Relaxed structures: Immm CsS(011) on Fd-3m Ge(110)

3 cells of CsS(011) on 4 of Ge(110), with [3-11] along [1-1-1]; the film is strained by +4.0% and −1.8% in the plane and −0.5% along its normal. The learned potential PET-MAD placed the film on the substrate, for up to three pairs of terminations. DFT then relaxed up to 6 Å on each side of the interface, with the rest of the substrate held and the rest of the film rigid, and the same atoms of each slab alone.

The strained slab of Immm CsS(011) alone (24 Cs and 24 S atoms), relaxed in r2SCAN+rVV10:
48
Lattice="8.0016 5.658 0 -8.0016 5.658 0 0 0 33.6" pbc="T T F"
Cs -6.649 5.948 7.074
Cs -1.313 5.948 7.074
Cs 4.021 5.948 7.072
S -3.981 3.761 7.528
S 1.353 3.76 7.529
S -1.314 9.418 7.529
S -3.981 5.116 9.152
S 1.354 5.117 9.151
S 6.687 5.117 9.151
Cs -1.312 2.897 9.673
Cs 4.022 2.897 9.672
Cs 1.355 8.555 9.673
Cs -3.966 4.832 12.643
Cs 1.368 4.832 12.643
Cs 6.703 4.832 12.643
S -1.298 2.577 13.222
S -3.965 8.235 13.222
S 1.37 8.235 13.222
S -1.297 4.06 14.727
S 4.038 4.06 14.727
S 1.37 9.718 14.727
Cs 1.371 1.802 15.305
Cs -1.296 7.46 15.305
Cs 4.038 7.46 15.305
Cs -1.299 3.758 18.268
Cs 4.035 3.757 18.268
Cs 1.368 9.415 18.268
S 1.37 1.502 18.847
S -1.298 7.16 18.847
S 4.037 7.16 18.847
S -3.964 2.985 20.352
S 1.37 2.985 20.352
S -1.297 8.643 20.352
Cs -3.963 6.385 20.931
Cs 1.371 6.385 20.931
Cs 6.706 6.385 20.931
Cs 1.359 2.684 23.907
Cs -1.308 8.342 23.907
Cs 4.026 8.342 23.907
S -3.98 6.122 24.415
S 1.355 6.122 24.415
S 6.689 6.122 24.415
S -1.309 1.822 26.039
S -3.977 7.48 26.039
S 1.358 7.48 26.039
Cs -6.64 5.309 26.537
Cs -1.306 5.309 26.537
Cs 4.029 5.309 26.537
